Relaxed structures from a DFT study of one impact of a neutral 35 eV Ar atom on bare MgO(100); incident along the normal, on a line that passes 1.09 Å from O at the top and 1.11 Å from Mg at the top

They can include metastable forms, forms that only their symmetry keeps from distorting, and reference structures, such as a clean host or a free molecule. Many lattices were held, and may come from another functional. Learned potentials proposed many of the starting structures, and made any amorphous part.

A slab (96 Mg and 96 O atoms), relaxed in r2SCAN with the first 32 atoms held:
192
Lattice="11.8655 0 0 0 11.8655 0 0 0 24.5" pbc="T T F"
O 1.464 1.476 2
O 4.431 1.476 2
O 7.397 1.476 2
O 10.364 1.476 2
Mg 2.948 2.96 2.04
Mg 5.915 2.96 2.04
Mg 8.881 2.96 2.04
Mg 11.847 2.96 2.04
O 1.464 4.442 2
O 4.431 4.442 2
O 7.397 4.442 2
O 10.364 4.442 2
Mg 2.948 5.926 2.04
Mg 5.915 5.926 2.04
Mg 8.881 5.926 2.04
Mg 11.847 5.926 2.04
O 1.464 7.408 2
O 4.431 7.408 2
O 7.397 7.408 2
O 10.364 7.408 2
Mg 2.948 8.892 2.04
Mg 5.915 8.892 2.04
Mg 8.881 8.892 2.04
Mg 11.847 8.892 2.04
O 1.464 10.375 2
O 4.431 10.375 2
O 7.397 10.375 2
O 10.364 10.375 2
Mg 2.948 11.859 2.04
Mg 5.915 11.859 2.04
Mg 8.881 11.859 2.04
Mg 11.847 11.859 2.04
Mg 1.461 1.474 4.096
Mg 4.428 1.474 4.096
Mg 7.394 1.474 4.096
Mg 10.36 1.474 4.096
O 2.954 2.962 4.105
O 5.92 2.962 4.105
O 8.886 2.962 4.105
O 11.853 2.962 4.105
Mg 1.461 4.441 4.096
Mg 4.428 4.441 4.096
Mg 7.394 4.441 4.096
Mg 10.36 4.441 4.096
O 2.954 5.929 4.105
O 5.92 5.929 4.105
O 8.886 5.929 4.105
O 11.853 5.929 4.105
Mg 1.461 7.407 4.096
Mg 4.428 7.407 4.096
Mg 7.394 7.407 4.096
Mg 10.36 7.407 4.096
O 2.954 8.895 4.105
O 5.92 8.895 4.105
O 8.886 8.895 4.105
O 11.853 8.895 4.105
Mg 1.461 10.373 4.096
Mg 4.428 10.374 4.096
Mg 7.394 10.373 4.096
Mg 10.36 10.373 4.096
O 2.954 11.861 4.105
O 5.92 11.862 4.105
O 8.886 11.861 4.105
O 11.853 11.861 4.105
O 1.465 1.476 6.189
O 4.431 1.476 6.189
O 7.398 1.476 6.189
O 10.364 1.476 6.189
Mg 2.944 2.955 6.199
Mg 5.91 2.955 6.199
Mg 8.877 2.955 6.199
Mg 11.843 2.955 6.199
O 1.465 4.443 6.189
O 4.432 4.443 6.189
O 7.398 4.443 6.189
O 10.364 4.443 6.189
Mg 2.944 5.922 6.199
Mg 5.91 5.922 6.199
Mg 8.877 5.922 6.199
Mg 11.843 5.922 6.199
O 1.465 7.409 6.189
O 4.431 7.409 6.189
O 7.398 7.409 6.189
O 10.364 7.409 6.189
Mg 2.944 8.888 6.199
Mg 5.91 8.888 6.199
Mg 8.877 8.888 6.199
Mg 11.843 8.888 6.199
O 1.465 10.375 6.189
O 4.431 10.376 6.189
O 7.398 10.376 6.189
O 10.364 10.375 6.189
Mg 2.944 11.854 6.199
Mg 5.91 11.854 6.199
Mg 8.877 11.854 6.199
Mg 11.843 11.854 6.199
Mg 1.46 1.473 8.287
Mg 4.427 1.473 8.287
Mg 7.393 1.473 8.287
Mg 10.359 1.473 8.287
O 2.952 2.961 8.295
O 5.919 2.961 8.295
O 8.885 2.961 8.295
O 11.852 2.961 8.295
Mg 1.46 4.439 8.287
Mg 4.427 4.439 8.287
Mg 7.393 4.439 8.287
Mg 10.359 4.439 8.287
O 2.952 5.928 8.295
O 5.919 5.928 8.295
O 8.885 5.928 8.295
O 11.852 5.928 8.295
Mg 1.46 7.406 8.287
Mg 4.427 7.406 8.287
Mg 7.393 7.406 8.287
Mg 10.359 7.406 8.287
O 2.952 8.894 8.295
O 5.919 8.894 8.295
O 8.885 8.894 8.295
O 11.852 8.894 8.295
Mg 1.46 10.372 8.287
Mg 4.427 10.372 8.287
Mg 7.393 10.372 8.287
Mg 10.359 10.372 8.287
O 2.952 11.86 8.295
O 5.919 11.86 8.295
O 8.885 11.86 8.295
O 11.852 11.86 8.295
O 1.466 1.474 10.38
O 4.432 1.474 10.38
O 7.399 1.474 10.38
O 10.365 1.474 10.38
Mg 2.945 2.954 10.39
Mg 5.912 2.953 10.39
Mg 8.878 2.953 10.39
Mg 11.844 2.953 10.39
O 1.466 4.44 10.38
O 4.432 4.44 10.38
O 7.399 4.44 10.38
O 10.365 4.44 10.38
Mg 2.945 5.92 10.39
Mg 5.912 5.92 10.39
Mg 8.878 5.92 10.39
Mg 11.844 5.92 10.39
O 1.466 7.407 10.38
O 4.432 7.407 10.38
O 7.399 7.407 10.38
O 10.365 7.407 10.38
Mg 2.945 8.886 10.39
Mg 5.911 8.886 10.39
Mg 8.878 8.886 10.39
Mg 11.844 8.886 10.39
O 1.466 10.373 10.38
O 4.432 10.373 10.38
O 7.399 10.373 10.38
O 10.365 10.373 10.38
Mg 2.945 11.853 10.39
Mg 5.912 11.853 10.39
Mg 8.878 11.853 10.39
Mg 11.844 11.853 10.39
Mg 1.459 1.469 12.444
Mg 4.425 1.469 12.444
Mg 7.391 1.469 12.444
Mg 10.358 1.469 12.444
Mg 1.459 4.435 12.444
Mg 4.425 4.435 12.444
Mg 7.391 4.435 12.444
Mg 10.358 4.435 12.444
Mg 1.459 7.402 12.444
Mg 4.425 7.402 12.444
Mg 7.391 7.402 12.444
Mg 10.358 7.402 12.444
Mg 1.459 10.368 12.444
Mg 4.425 10.368 12.444
Mg 7.391 10.368 12.444
Mg 10.358 10.368 12.444
O 2.953 2.96 12.486
O 5.919 2.96 12.486
O 8.886 2.96 12.486
O 11.852 2.96 12.486
O 2.953 5.927 12.486
O 5.919 5.927 12.486
O 8.886 5.927 12.486
O 11.852 5.927 12.486
O 2.953 8.893 12.486
O 5.919 8.893 12.486
O 8.886 8.893 12.486
O 11.852 8.893 12.486
O 2.953 11.859 12.486
O 5.919 11.859 12.486
O 8.886 11.859 12.486
O 11.852 11.859 12.486
